Relaxed structures: amorphous Al82Si18 oxynitride with 25% N

A learned potential made each cell by melting and quenching, and DFT then relaxed it at 0 K.

A cell of the glass, with its volume free (Al35N15O46Si8), relaxed in r2SCAN+rVV10:
104
Lattice="10.3695 0 0 0 10.3695 0 0 0 10.3695" pbc="T T T"
N 8.359 4.972 0.305
N 6.208 9.952 0.433
Al 5.322 3.846 0.529
O 7.485 7.453 0.545
O 1.304 4.218 0.571
O 0.16 6.384 0.845
Al 6.752 1.192 1.112
O 9.459 9.025 1.197
O 5.955 5.349 1.27
Si 6.447 8.516 1.291
Al 9.168 7.329 1.414
Al 1.82 5.951 1.475
N 4.925 7.771 1.474
Al 3.714 1.793 1.719
N 5.479 2.376 1.725
Al 1.025 3.305 2.09
O 8.007 0.908 2.246
Al 8.197 4.726 2.155
O 2.109 7.508 2.232
O 9.501 3.489 2.266
Si 5.087 6.306 2.317
N 0.705 1.514 2.409
O 2.795 3.062 2.428
O 3.712 5.47 2.395
O 7.083 8.718 2.804
Al 9.365 1.819 2.885
O 3.26 0.506 2.993
N 8.778 6.343 2.977
O 1.333 4.914 3.076
O 7.033 4.009 3.306
Si 1.582 0.643 3.492
Al 5.913 2.557 3.701
Al 3.223 4.327 3.665
Si 1.928 8.072 3.683
Al 7.653 10.2 3.758
O 5.962 0.616 3.906
Al 10.257 5.596 3.902
N 5.765 6.509 3.922
N 1.023 9.47 3.852
Al 7.568 7.302 4.09
Al 4.407 10.106 4.175
O 8.85 1.117 4.465
O 0.693 7.138 4.536
N 3.487 8.399 4.482
N 4.511 3.389 4.616
O 9.76 4.144 4.824
Si 4.474 7.023 4.937
Al 10.135 8.726 4.942
O 1.659 1.325 5.005
Al 6.694 4.627 4.987
O 3.343 5.797 4.998
N 8.267 8.798 5.034
O 7.018 2.864 5.448
O 7.834 6.031 5.496
O 4.47 10.201 5.927
Al 8.317 1.824 5.993
Si 10.323 3.856 6.311
O 1.397 4.527 6.282
Si 0.982 0.792 6.391
Al 4.486 3.735 6.426
O 10.211 9.905 6.354
O 5.816 4.871 6.516
O 4.922 7.416 6.468
Al 3.151 8.988 6.48
Al 2.474 5.852 6.57
Al 5.508 0.848 6.902
N 10.221 2.154 6.852
Al 8.498 9.451 6.867
N 7.373 0.615 7.013
Si 8.438 6.061 7.019
N 2.153 7.555 7.084
O 9.144 4.602 7.245
O 9.514 7.287 7.158
N 2.212 0.121 7.377
O 4.573 2.299 7.475
O 3.628 4.992 7.65
Al 5.392 6.133 7.661
O 7.28 6.304 8.126
Al 0.703 7.174 8.101
O 5.371 0.056 8.475
O 1.951 2.925 8.643
Al 0.4 2.127 8.745
O 8.478 9.464 8.744
O 0.823 5.525 8.761
Al 7.125 0.239 8.923
Al 3.539 2.283 8.946
Al 1.816 9.7 8.962
O 5.258 6.715 9.317
O 0.618 8.453 9.263
O 6.343 4.106 9.443
Al 2.404 4.644 9.38
O 0.507 0.541 9.541
O 9.682 3.22 9.466
Al 7.965 3.432 9.71
O 3.31 8.942 9.706
O 7.478 1.713 9.917
O 3.835 3.665 10.032
Al 6.888 5.958 9.983
Al 9.779 9.52 9.979
Al 4.588 10.097 9.974
Al 10.164 4.926 10.177
O 2.795 6.14 10.334
Al 3.957 7.38 10.291
O 3.569 1.12 10.366

A cell of the glass, with its volume free (Al35N15O44Si7), relaxed in r2SCAN+rVV10:
101
Lattice="10.315 0 0 0 10.315 0 0 0 10.315" pbc="T T T"
Al 10.305 8.196 -0.001
O 6.55 3.029 0.382
O 6.644 10.032 0.388
O 1.053 5.336 0.497
Si 5.555 6.476 0.634
N 3.442 3.249 0.934
Al 2.747 4.999 0.909
Al 5.048 9.581 0.923
O 9.963 2.872 1.023
Al 5.162 4.006 1.019
Al 8.233 3.423 1.064
O 3.67 0.259 1.247
O 9.726 7.048 1.295
O 4.821 7.843 1.291
Al 8.2 10.177 1.327
Al 1.973 9.76 1.583
N 6.028 5.379 1.868
O 0.176 9.399 1.925
O 7.909 1.496 2.074
Al 3.459 1.816 2.085
Al 10.31 5.582 2.263
O 8.632 4.628 2.456
O 3.227 5.8 2.493
N 1.787 1.231 2.614
Al 0.551 2.662 2.57
Si 9.637 8.16 2.587
N 8.063 8.764 2.615
Al 4.057 7.39 2.82
O 2.666 8.496 2.797
O 5.047 2.347 2.907
O 5.777 9.985 2.85
Al 6.495 1.283 3.128
N 1.125 4.343 3.052
Al 7.189 5.407 3.259
N 0.172 7.091 3.635
Si 6.668 8.746 3.581
O 5.592 7.503 3.684
Si 2.473 4.993 3.79
O 10.22 1.859 4.129
Si 1.348 0.851 4.242
Al 1.768 8.064 4.314
O 3.486 3.895 4.438
Al 5.193 3.298 4.486
O 6.218 4.707 4.645
O 7.954 6.329 4.624
N 6.864 1.907 4.82
O 2.519 6.31 4.801
N 0.877 9.645 4.778
O 7.115 9.169 5.044
O 2.703 1.138 5.137
Al 8.744 2.026 5.216
Al 9.62 6.578 5.158
O 3.236 8.421 5.431
Al 6.669 5.958 5.885
Al 3.269 10.059 6.05
O 4.792 2.638 6.142
O 8.926 0.631 6.226
Si 5.984 1.487 6.245
O 1.549 3.391 6.24
O 9.137 3.367 6.217
Al 3.751 6.883 6.227
O 9.527 7.983 6.196
Al 10.084 9.632 6.166
O 0.121 5.588 6.307
Al 3.263 3.641 6.441
O 5.574 7.288 6.376
Al 6.317 8.902 6.54
N 5.135 0.035 6.58
O 4.226 5.182 6.564
Si 0.182 4.047 6.746
O 7.779 6.086 7.346
O 6.901 1.699 7.613
Al 8.752 7.592 7.688
N 2.799 9.864 7.8
N 7.57 9.06 7.904
O 10.238 9.881 7.95
Al 8.525 0.45 7.986
O 3.317 6.915 8.02
Al 4.444 0.159 8.329
O 3.203 3.777 8.3
Al 4.207 5.259 8.413
O 0.172 3.98 8.453
O 5.993 4.356 8.474
Al 1.384 10.3 8.849
Al 6.231 2.643 8.97
Al 7.271 5.485 8.965
O 9.867 7.01 8.962
Al 3.076 8.376 8.959
O 4.673 1.72 9.096
O 8.805 1.641 9.253
N 1.549 1.608 9.549
Al 3.075 2.534 9.541
Al 10.141 5.35 9.54
O 4.674 9.134 9.456
Al 10.308 2.447 9.595
Al 7.199 8.701 9.646
N 6.717 6.97 9.852
O 8.526 4.681 9.972
N 1.705 8.872 10.149
N 4.273 5.541 10.257
O 8.868 9.229 10.257

A cell of the glass, with its volume free (Al35N15O46Si8), relaxed in r2SCAN+rVV10:
104
Lattice="10.4604 0 0 0 10.4604 0 0 0 10.4604" pbc="T T T"
Al 6.337 1.435 0.117
N 7.835 2.594 0.149
O 0.189 1.257 0.171
O 6.884 5.461 0.214
Al 5.22 8.933 0.4
O 3.958 4.84 0.484
Al 5.223 5.965 0.578
O 1.691 9.542 0.714
O 6.471 10.159 0.667
O 4.98 2.295 0.94
O 2.339 3.136 1.045
Al 0.608 2.963 1.227
Si 0.432 0.086 1.323
O 9.021 5.446 1.303
Al 0.24 6.206 1.424
O 9.516 9.819 1.641
O 2.283 6.606 1.691
Al 2.731 4.799 1.793
Al 2.573 8.3 1.869
O 4.335 8.631 1.918
Al 7.777 9.792 1.861
Al 8.02 2.547 1.959
Al 7.481 6.131 1.961
O 0.932 4.649 2.224
O 5.638 6.223 2.271
O 9.692 2.653 2.392
O 1.193 0.936 2.473
Al 5.118 3.013 2.548
N 7.327 8.126 2.482
O 7.441 0.987 2.661
O 6.839 3.687 2.666
O 3.823 4.163 3.121
O 0 6.775 3.15
Al 5.473 7.717 3.241
O 1.609 8.982 3.153
O 8.084 5.82 3.666
Al 0.578 5.219 3.945
Al 8.288 7.569 3.996
Al 1.491 0.137 4.071
Al 9.883 2.401 4.162
N 5.233 2.246 4.286
Al 6.95 1.478 4.35
Al 7.445 4.341 4.375
O 4.066 7.478 4.391
Al 0.84 7.899 4.352
O 10.338 0.724 4.705
O 9.635 8.506 4.717
O 2.528 1.399 4.823
N 0.494 3.667 4.802
Al 4.437 4.018 4.801
N 8.218 2.691 4.855
O 5.844 4.989 5.005
N 4.941 9.842 5.093
O 7.528 10.388 5.103
Al 4.221 1.08 5.248
O 1.357 6.361 5.165
N 6.834 7.735 5.189
Si 3.723 8.666 5.433
N 2.005 9.158 5.503
Al 9.267 10.047 5.468
Al 1.845 2.901 5.617
Si 6.441 9.275 5.786
N 3.224 3.989 6.149
O 8.041 4.951 6.149
Al 6.711 6.117 6.075
Al 8.225 3.26 6.684
Al 1.612 6.162 6.896
O 6.635 2.549 6.983
N 4.097 1.229 7.143
O 9.296 9.748 7.123
N 3.776 8.559 7.232
Si 1.993 8.959 7.229
O 1.377 2.309 7.26
N 6.544 9.482 7.489
O 1.028 7.695 7.626
O 0.336 5.319 7.729
O 6.066 6.361 7.663
Si 3.443 4.345 7.805
O 3.266 6.015 7.759
Si 2.5 1.317 7.899
Si 5.357 2.306 7.895
O 9.356 2.745 7.999
Al 4.912 10.12 8.095
Al 4.576 7.175 8.206
Si 8.14 9.503 8.214
N 1.781 10.279 8.199
Al 0.479 3.697 8.451
N 4.704 3.632 8.656
Al 9.973 6.681 8.783
O 8.4 7.938 8.79
O 2.236 3.978 8.875
O 8.556 5.517 8.927
O 5.73 1.145 8.985
Al 7.116 6.606 9.142
O 8.387 0.198 9.313
O 2.871 1.594 9.507
Al 9.164 1.751 9.57
O 4.125 9.721 9.72
N 5.406 7.392 9.873
Al 2.506 10.343 9.866
Al 3.584 3.176 10.225
O 10.257 3.66 10.159
O 0.284 6.88 10.3
Al 8.506 4.448 10.352

A cell of the glass, with its volume free (Al35N15O44Si7), relaxed in r2SCAN+rVV10:
101
Lattice="10.3979 0 0 0 10.3979 0 0 0 10.3979" pbc="T T T"
O 0.056 7.368 0.247
Al 9.334 1.555 0.44
Si 6.284 2.126 0.444
O 2.447 1.436 0.48
O 7.585 5.943 0.591
Si 2.948 8.406 0.701
N 5.306 0.722 0.767
N 3.545 3.77 0.827
Al 0.93 6.035 0.937
Al 9.555 8.817 1.054
O 1.735 9.504 1.054
Al 4.047 5.505 1.194
N 2.639 6.804 1.234
Al 3.793 2.012 1.405
O 9.389 0.193 1.57
N 6.29 3.229 1.666
O 9.434 2.727 1.75
Al 6.829 5.024 1.803
O 4.106 8.662 1.948
Al 4.951 10.192 2.341
O 9.113 8.063 2.506
O 0.495 5.183 2.583
N 5.39 6.028 2.566
Al 1.965 10.271 2.75
Al 9.512 4.004 2.927
N 3.592 0.875 2.971
Al 9.585 1.359 3.063
Al 3.227 7.383 3.112
O 6.32 9.366 3.173
O 2.162 3.262 3.347
Al 6.655 2.9 3.408
N 7.786 4.558 3.423
Al 5.979 7.608 3.434
O 0.65 0.566 3.55
O 7.694 1.465 3.566
O 2.05 8.647 3.584
Si 1.702 4.75 3.741
N 3.017 5.731 3.846
Al 4.688 5.021 4.065
Al 3.335 2.236 4.199
O 9.914 2.843 4.165
Al 8.937 8.117 4.156
Al 7.152 0.026 4.37
N 5.005 3.155 4.392
O 7.453 7.133 4.402
O 4.54 7.858 4.488
Si 7.503 5.503 4.808
O 8.635 9.685 4.933
O 10.256 7.303 4.974
Al 1.256 8.362 5.103
O 0.855 4.722 5.182
N 5.969 5.292 5.501
O 6.029 0.385 5.575
Al 0.598 2.796 5.569
O 2.326 2.25 5.658
O 8.661 5.203 5.942
Si 3.941 8.078 6.037
Al 10.342 5.97 6.148
O 2.419 7.531 6.093
O 0.795 9.612 6.188
Al 5.405 3.34 6.259
O 10.083 1.481 6.361
Al 9.487 10.18 6.51
N 3.784 9.652 6.585
Si 5.048 0.347 6.855
O 4.473 1.926 6.95
O 7.008 3.045 7.03
Si 5.628 5.857 7.11
O 4.844 7.252 7.077
Al 2.649 2.346 7.414
O 0.873 3.337 7.408
O 8.912 8.715 7.436
Al 2.097 9.672 7.397
O 4.683 4.537 7.502
Al 7.955 4.542 7.536
O 8.5 0.771 7.94
N 0.06 6.291 7.906
Al 9.934 2.08 8.043
N 6.961 5.916 8.091
O 2.323 0.814 8.199
N 6.033 0.143 8.254
Al 7.018 1.772 8.354
O 9.104 3.677 8.492
Al 0.271 4.651 8.588
Al 7.745 9.442 8.608
O 2.906 3.356 8.813
Al 10.133 7.934 8.819
O 1.132 9.143 8.814
O 5.759 2.814 9.407
Al 4.431 4.063 9.368
O 6.454 8.397 9.65
N 0.289 1.733 9.677
Al 6.568 6.585 9.741
Al 5.267 9.744 9.741
Al 1.521 0.331 9.784
O 3.692 8.965 9.791
O 8.964 9.087 9.839
O 4.962 5.707 10.048
O 7.698 1.645 10.141
Al 1.917 3.073 10.302
O 0.898 4.601 10.256

A cell of the glass, with its volume free (Al33N15O43Si8), relaxed in r2SCAN+rVV10:
99
Lattice="10.3304 0 0 0 10.3304 0 0 0 10.3304" pbc="T T T"
O 8.196 3.334 0.049
Al 2.185 4.631 0.207
O 6.147 9.054 0.229
N 3.808 3.713 0.292
O 9.254 5.84 0.394
Si 0.44 1.015 0.568
O 5.392 6.794 0.579
N 2.148 0.834 0.83
Al 9.657 4.044 0.793
Al 10.068 8.282 0.796
Al 4.402 5.394 0.858
Al 3.652 2.081 1.175
O 10.02 10.005 1.326
Al 8.123 1.984 1.397
O 9.93 2.139 1.422
N 1.479 8.088 1.396
Al 4.883 8.491 1.355
O 8.638 7.937 1.81
O 2.033 5.163 1.943
Al 2.117 9.77 2.147
Al 8.72 6.143 2.172
N 9.069 4.293 2.486
O 3.808 9.443 2.486
O 7.773 0.45 2.638
Al 1.433 6.751 2.622
O 4.52 5.429 2.681
Al 8.853 9.423 2.718
N 3.602 2.497 2.95
O 7.059 2.624 2.92
O 7.09 5.763 3.129
O 5.558 7.938 3.073
Al 2.854 4.157 3.241
O 10.191 6.345 3.2
Si 5.607 6.352 3.587
O 1.457 0.158 3.656
Al 7.725 4.121 3.699
O 1.217 3.424 3.766
Si 6.953 1.224 3.853
Al 10.192 4.604 3.972
N 5.421 0.661 4.142
O 2.301 7.058 4.08
Al 4.655 9.308 4.05
O 9.35 9.198 4.299
Al 1.582 1.832 4.433
Si 4.379 2.009 4.377
O 3.087 4.779 4.945
O 5.353 3.238 4.973
Al 0.345 9.945 5.03
N 8.784 4.105 5.237
Si 2.125 6.082 5.342
N 5.418 6.187 5.263
O 0.114 1.368 5.441
O 7.638 1.387 5.351
N 3.099 1.679 5.497
O 0.652 5.447 5.459
N 4.145 8.698 5.627
Al 4.667 4.617 5.804
Al 9.211 2.507 6.145
O 6.83 8.325 6.062
Si 5.339 7.654 6.237
O 1.13 9.04 6.299
Al 9.678 5.058 6.707
O 2.557 6.698 6.768
Al 6.653 1.362 6.911
Al 2.836 8.701 6.922
Si 3.458 1.441 7.122
O 0.133 3.454 7.228
O 5.049 1.921 7.355
O 9.838 6.722 7.44
O 4.146 4.57 7.505
Al 7.603 8.786 7.497
O 9.131 9.635 7.641
N 8.075 2.224 7.743
Al 0.22 8.401 7.789
O 3.39 10.246 7.792
N 4.898 7.411 7.908
Al 3.613 6.147 8.11
O 6.657 10.256 8.084
O 8.435 4.892 8.26
N 2.768 2.258 8.449
O 1.872 8.423 8.527
Al 0.97 2.669 8.571
Al 8.818 0.773 8.726
Al 4.396 3.266 8.794
Si 7.666 3.546 8.815
O 7.504 7.523 8.758
O 6.096 3.7 9.027
Al 8.953 6.503 9.044
N 0.159 1.156 9.259
Al 5.891 7.626 9.418
O 9.933 8.008 9.479
Al 3.155 0.266 9.58
Al 6.2 0.272 9.817
N 2.972 6.101 9.843
O 0.744 3.861 9.988
Al 2.362 7.799 10.086
O 7.761 0.891 10.287
O 4.704 1.114 10.271
O 3.671 8.953 10.31

A cell of the glass, with its volume free (Al34N14O44Si7), relaxed in r2SCAN+rVV10:
99
Lattice="10.2667 0 0 0 10.2667 0 0 0 10.2667" pbc="T T T"
Al 7.946 2.367 0.042
N 8.518 6.03 0.091
Al 1.791 1.055 0.244
Al 6.763 5.286 0.328
Al 2.648 5.414 0.28
O 3.748 3.905 0.393
O 0.968 4.805 0.458
O 1.015 9.748 0.532
Al 0.102 3.386 1.15
O 4.74 9.042 1.157
Si 5.828 7.867 1.282
O 3.081 6.552 1.429
O 8.187 1.844 1.634
O 1.328 2.135 1.615
Al 4.593 0.453 1.714
Al 8.766 7.015 1.685
O 0.165 7.428 1.748
O 7.377 8.085 1.731
Si 4.64 3.799 1.812
O 5.869 4.811 1.804
Si 0.747 8.887 1.94
O 5.115 2.248 1.983
O 9.546 3.779 2.705
O 5.33 7.165 2.708
Al 3.52 7.414 2.84
O 2.159 8.787 2.824
O 9.978 9.758 2.754
O 3.369 3.909 2.924
Al 2.37 2.351 3.027
O 5.837 0.046 3.086
N 3.407 0.887 3.179
O 8.34 6.176 3.201
Al 8.39 2.338 3.271
Al 6.723 6.734 3.783
Al 5.293 1.69 3.919
O 6.767 2.759 3.996
Al 9.433 5.021 3.993
Si 2.747 9.882 4.078
O 3.145 6.349 4.177
O 1.509 3.061 4.349
Al 2.333 4.774 4.312
Al 9.977 10.075 4.412
Si 5.617 9.363 4.473
N 3.968 8.75 4.554
N 9.217 1.419 4.682
O 0.679 5.521 4.751
O 6.172 5.466 4.895
N 6.756 8.202 4.917
N 1.483 0.102 5.127
O 4.375 2.635 5.335
O 8.643 4.129 5.286
O 5.597 0.467 5.366
Al 6.824 3.851 5.451
Al 0.682 1.982 5.621
Al 3.537 7.229 5.688
O 9.738 8.863 5.677
O 2.769 4.936 6.094
O 8.482 6.612 6.187
Al 8.093 8.379 6.216
Al 8.3 1.363 6.306
Al 1.177 5.73 6.507
Al 6.494 6.329 6.501
Al 1.046 9.151 6.534
O 6.777 2.289 6.589
Al 3.347 3.385 6.625
Al 5.024 1.5 6.666
N 1.971 7.476 6.745
O 1.758 2.681 6.877
Al 8.734 5.012 6.88
O 4.805 6.962 6.904
O 7.797 10.047 6.93
O 9.698 2.047 7.122
N 6.968 4.708 7.281
O 3.892 0.368 7.458
N 0.071 4.869 7.81
O 6.991 7.604 7.794
N 4.564 2.921 7.957
O 0.915 9.895 8.088
Al 0.462 2.975 8.234
Al 6.399 3.238 8.208
Si 2.23 7.334 8.49
Al 5.237 7.676 8.511
Al 7.37 10.087 8.652
O 2.936 5.906 8.877
O 3.485 8.431 8.889
O 5.654 9.484 8.886
Si 4.08 10.024 8.925
O 7.165 1.52 8.989
O 1.79 2.394 9.342
N 0.76 7.362 9.263
Al 0.055 9.032 9.33
Al 3.576 2.578 9.418
Al 7.74 7.481 9.444
Al 10.206 5.752 9.534
N 8.551 9.077 9.538
O 9.597 2.907 9.864
O 6.807 3.705 9.899
N 5.943 6.935 10.091
N 3.665 0.831 10.229
